Relaxed surfaces of BiSbGeO6 (P-31c)

Miller indices refer to the conventional cell with roughly a = 5.1 Å, c = 10.1 Å. A slab's termination, or an adsorbate's site, needn't be the most stable one. Unless it was free, the lattice is the bulk crystal's, which may come from another functional.

A (0001) slab (4 Bi, 4 Ge, 24 O and 4 Sb atoms), relaxed in r2SCAN:
36
Lattice="5.1396 0 0 0 8.9021 0 0 0 24.4841" pbc="T T F"
Bi 5.138 8.9 7.6
O 4.21 1.56 8.649
O 1.498 2.707 8.648
O 1.604 6.291 8.618
O 4.142 7.363 8.635
O 1.838 8.885 8.616
O 4.506 4.366 8.703
Ge 0.035 3.01 9.721
Sb 0.019 5.889 9.676
Sb 2.523 1.528 9.765
Ge 2.507 7.386 9.762
O 3.492 6.157 10.742
O 3.166 8.84 10.727
O 3.608 2.796 10.778
O 0.946 7.281 10.831
O 0.88 1.657 10.86
O 0.714 4.413 10.858
Bi 2.56 4.473 12.221
Bi 0.01 8.88 12.263
O 1.856 0.038 13.626
O 1.69 2.794 13.624
O 4.101 1.655 13.706
O 1.624 6.072 13.653
O 4.217 7.196 13.742
O 4.543 4.513 13.757
Sb 0.047 2.923 14.72
Ge 0.063 5.967 14.722
Ge 2.535 1.441 14.763
Sb 2.55 7.464 14.808
O 3.203 0.085 15.781
O 1.072 1.744 15.836
O 3.5 2.891 15.835
O 3.567 5.99 15.849
O 0.732 4.469 15.868
O 0.966 7.062 15.866
Bi 2.572 4.453 16.884

A (0001) slab with OH added as an adsorbate (4 Bi, 4 Ge, 1 H, 25 O and 4 Sb atoms, net moment 1 μB), relaxed in r2SCAN with the first 25 atoms held:
38
Lattice="5.1396 0 0 0 8.9021 0 0 0 24.4841" pbc="T T F"
Bi 5.138 8.9 6.35
O 4.21 1.56 7.399
O 1.498 2.707 7.398
O 1.604 6.291 7.368
O 4.142 7.363 7.385
O 1.838 8.885 7.366
O 4.506 4.366 7.453
Sb 0.019 5.889 8.426
Sb 2.523 1.528 8.515
Ge 0.035 3.01 8.471
Ge 2.507 7.386 8.512
O 3.608 2.796 9.528
O 3.492 6.157 9.492
O 3.166 8.84 9.477
O 0.88 1.657 9.61
O 0.714 4.413 9.608
O 0.946 7.281 9.581
Bi 2.56 4.473 10.971
Bi 0.01 8.88 11.013
O 1.856 0.038 12.376
O 1.69 2.794 12.374
O 1.624 6.072 12.403
O 4.101 1.655 12.456
O 4.543 4.513 12.507
O 4.217 7.196 12.492
Ge 2.536 1.452 13.514
Sb 0.037 2.933 13.48
Ge 0.075 5.957 13.498
Sb 2.55 7.461 13.573
O 3.205 0.095 14.52
O 1.049 1.714 14.57
O 3.481 2.874 14.575
O 0.745 4.466 14.606
O 3.597 6.024 14.565
O 0.963 7.086 14.612
Bi 2.537 4.373 15.74
H 1.376 2.236 16.457
O 1.641 2.956 17.071

A (0001) slab (4 Bi, 4 Ge, 24 O and 4 Sb atoms), relaxed in HSE06+D4 with the first 25 atoms held:
36
Lattice="5.1396 0 0 0 8.9021 0 0 0 24.4841" pbc="T T F"
Bi 5.138 8.9 6.35
O 4.21 1.56 7.399
O 1.498 2.707 7.398
O 1.604 6.291 7.368
O 4.142 7.363 7.385
O 1.838 8.885 7.366
O 4.506 4.366 7.453
Sb 0.019 5.889 8.426
Sb 2.523 1.528 8.515
Ge 0.035 3.01 8.471
Ge 2.507 7.386 8.512
O 3.608 2.796 9.528
O 3.492 6.157 9.492
O 3.166 8.84 9.477
O 0.88 1.657 9.61
O 0.714 4.413 9.608
O 0.946 7.281 9.581
Bi 2.56 4.473 10.971
Bi 0.01 8.88 11.013
O 1.856 0.038 12.376
O 1.69 2.794 12.374
O 1.624 6.072 12.403
O 4.101 1.655 12.456
O 4.543 4.513 12.507
O 4.217 7.196 12.492
Ge 2.535 1.441 13.503
Sb 0.048 2.924 13.453
Ge 0.063 5.967 13.459
Sb 2.55 7.463 13.542
O 3.196 0.081 14.508
O 1.073 1.753 14.564
O 3.501 2.901 14.56
O 0.741 4.466 14.588
O 3.561 5.985 14.573
O 0.973 7.056 14.594
Bi 2.571 4.454 15.593

A (0001) slab with OH added as an adsorbate (4 Bi, 4 Ge, 1 H, 25 O and 4 Sb atoms, net moment 1 μB), relaxed in HSE06+D4 with the first 25 atoms held:
38
Lattice="5.1396 0 0 0 8.9021 0 0 0 24.4841" pbc="T T F"
Bi 5.138 8.9 6.35
O 4.21 1.56 7.399
O 1.498 2.707 7.398
O 1.604 6.291 7.368
O 4.142 7.363 7.385
O 1.838 8.885 7.366
O 4.506 4.366 7.453
Sb 0.019 5.889 8.426
Sb 2.523 1.528 8.515
Ge 0.035 3.01 8.471
Ge 2.507 7.386 8.512
O 3.608 2.796 9.528
O 3.492 6.157 9.492
O 3.166 8.84 9.477
O 0.88 1.657 9.61
O 0.714 4.413 9.608
O 0.946 7.281 9.581
Bi 2.56 4.473 10.971
Bi 0.01 8.88 11.013
O 1.856 0.038 12.376
O 1.69 2.794 12.374
O 1.624 6.072 12.403
O 4.101 1.655 12.456
O 4.543 4.513 12.507
O 4.217 7.196 12.492
Ge 2.537 1.443 13.495
Sb 0.042 2.93 13.453
Ge 0.074 5.964 13.465
Sb 2.549 7.466 13.55
O 3.195 0.09 14.507
O 3.495 2.892 14.549
O 1.064 1.743 14.562
O 0.753 4.468 14.569
O 3.581 6.011 14.578
O 0.968 7.073 14.589
Bi 2.552 4.41 15.631
H 1.41 2.297 16.391
O 1.675 2.991 17.043
